Relaxed structures: Ga2SSe2

In Ga2SSe2, a fraction x of the Ga atoms was replaced by In. Every composition used one cell of 10 atoms with 4 of these sites, and the atoms and the lattice relaxed.

Ga2SSe2 (Imm2), relaxed in vdW-DF3-opt1 (Quantum ESPRESSO):
{"group": "Imm2", "cell": {"a": 3.808, "b": 11.287, "c": 5.449}, "sites": [["Ga", "4d", 0, 0.1566, 0], ["S", "2a", 0, 0, 0.7521], ["Se", "4d", 0, 0.3454, 0.7843]]}

Ga2SSe2 (Imm2), relaxed in optB88-vdW (VASP):
{"group": "Imm2", "cell": {"a": 3.862, "b": 11.431, "c": 5.526}, "sites": [["Ga", "4d", 0, 0.3436, 0.9991], ["S", "2b", 0, 0.5, 0.7544], ["Se", "4d", 0, 0.1546, 0.7837]]}

Ga2SSe2 (Imm2), relaxed in HSE12s (our DFT code):
{"group": "Imm2", "cell": {"a": 3.841, "b": 11.406, "c": 5.589}, "sites": [["Ga", "4d", 0, 0.3429, 0.0014], ["S", "2b", 0, 0.5, 0.7697], ["Se", "4d", 0, 0.1606, 0.7739]]}

InGa3S2Se4 (P1), relaxed in PBEsol (our DFT code):
10
Lattice="1.9282 -5.7392 2.7672 -1.9447 -5.7428 -2.7632 3.8655 0.0076 -5.5253" pbc="T T T"
Ga 3.846 -9.748 -5.523
Ga 3.859 -1.843 -5.49
S 1.901 -5.553 -4.216
Se 1.902 -9.792 -4.01
Se 2.013 -1.716 -3.889
In 1.92 -7.491 -2.792
Ga 1.932 -3.875 -2.783
Se 0.003 -3.95 -1.23
Se -0.101 -7.589 -1.118
S 1.969 -5.814 1.459

InGa3S2Se4 (P1), relaxed in r2SCAN (our DFT code):
10
Lattice="1.9411 -5.8051 2.8162 -1.9619 -5.8087 -2.809 3.896 0.0106 -5.6203" pbc="T T T"
Ga 3.872 -9.856 -5.607
Ga 3.889 -1.862 -5.578
S 1.914 -5.617 -4.224
Se 1.915 -9.849 -4.113
Se 2.029 -1.789 -3.992
In 1.932 -7.576 -2.829
Ga 1.948 -3.918 -2.826
Se 0.002 -3.938 -1.289
Se -0.106 -7.731 -1.176
S 1.98 -5.879 1.551

InGaSSe2 (Cc), relaxed in PBEsol (our DFT code):
{"group": "Cc", "cell": {"a": 6.805, "b": 11.688, "c": 6.788, "beta": 109.22}, "sites": [["Ga", "4a", 0.2525, 0.4154, 0.5], ["In", "4a", 0.2476, 0.1029, 0.5027], ["S", "4a", 0.1202, 0.2711, 0.6272], ["Se", "4a", 0.1316, 0.0982, 0.0919], ["Se", "4a", 0.1584, 0.4018, 0.1179]]}

InGaSSe2 (Cc), relaxed in vdW-DF3-opt1 (Quantum ESPRESSO):
{"group": "Cc", "cell": {"a": 6.784, "b": 11.701, "c": 6.767, "beta": 108.98}, "sites": [["Ga", "4a", 0.2526, 0.415, 0.4999], ["In", "4a", 0.2478, 0.1029, 0.5026], ["S", "4a", 0.1186, 0.2711, 0.6286], ["Se", "4a", 0.1322, 0.0984, 0.0913], ["Se", "4a", 0.159, 0.402, 0.1174]]}

InGaSSe2 (Cc), relaxed in optB88-vdW (VASP):
{"group": "Cc", "cell": {"a": 6.879, "b": 11.851, "c": 6.863, "beta": 108.95}, "sites": [["Ga", "4a", 0.2522, 0.4146, 0.5004], ["In", "4a", 0.2474, 0.1029, 0.5028], ["S", "4a", 0.1199, 0.2709, 0.6276], ["Se", "4a", 0.1319, 0.0987, 0.0914], ["Se", "4a", 0.1589, 0.402, 0.1176]]}

InGaSSe2 (Cc), relaxed in HSE12s (our DFT code):
{"group": "Cc", "cell": {"a": 6.939, "b": 11.848, "c": 6.924, "beta": 110.05}, "sites": [["Ga", "4a", 0.2532, 0.4152, 0.4998], ["In", "4a", 0.249, 0.1024, 0.5007], ["S", "4a", 0.129, 0.2698, 0.6185], ["Se", "4a", 0.1267, 0.0913, 0.0979], ["Se", "4a", 0.1524, 0.4088, 0.1229]]}

In3GaS2Se4 (P1), relaxed in PBEsol (our DFT code):
10
Lattice="1.9957 -5.9292 2.8193 -2.0076 -5.9235 -2.7994 3.9963 0.0138 -5.614" pbc="T T T"
S 2.03 -6.1 -4.206
Se 1.891 -1.807 -4.026
Se 1.99 -9.988 -3.889
Ga 1.986 -7.808 -2.789
In 1.987 -4.128 -2.804
Se 0.09 -7.624 -1.222
Se -0.014 -4.182 -1.1
In -0.003 -9.92 0.016
In -0.003 -1.804 -0.031
S 1.973 -5.856 1.292

In3GaS2Se4 (P1), relaxed in r2SCAN (our DFT code):
10
Lattice="2.0129 -6.0125 2.8769 -2.0269 -6.0083 -2.8586 4.0328 0.0137 -5.7307" pbc="T T T"
S 2.047 -6.187 -4.22
Se 1.907 -1.898 -4.154
Se 2.007 -10.066 -4.017
In 2.004 -4.189 -2.854
Ga 2.004 -7.92 -2.842
Se 0.092 -7.796 -1.291
Se -0.014 -4.177 -1.168
In -0.004 -10.06 0.019
In -0.004 -1.828 -0.023
S 1.989 -5.939 1.39

In2SSe2 (Cm), relaxed in HSE06 (our DFT code):
{"group": "Cm", "cell": {"a": 7.156, "b": 12.234, "c": 4.115, "beta": 125.1}, "sites": [["In", "4b", 0.4996, 0.3433, 0.9996], ["S", "2a", 0.2466, 0, 0.2465], ["Se", "4b", 0.2169, 0.3441, 0.2169]]}

In2SSe2 (Cm), relaxed in vdW-DF3-opt1 (Quantum ESPRESSO):
{"group": "Cm", "cell": {"a": 6.939, "b": 12.043, "c": 4.064, "beta": 125.85}, "sites": [["In", "4b", 0.0016, 0.156, 0.0016], ["S", "2a", 0.2717, 0, 0.2715], ["Se", "4b", 0.2023, 0.3519, 0.2024]]}

In2SSe2 (started in Cm), relaxed in HSE12s (our DFT code):
{"group": "Imm2", "cell": {"a": 4.11, "b": 12.213, "c": 5.833}, "sites": [["In", "4d", 0, 0.3435, 0.0006], ["S", "2b", 0, 0.5, 0.7533], ["Se", "4d", 0, 0.1563, 0.7828]]}
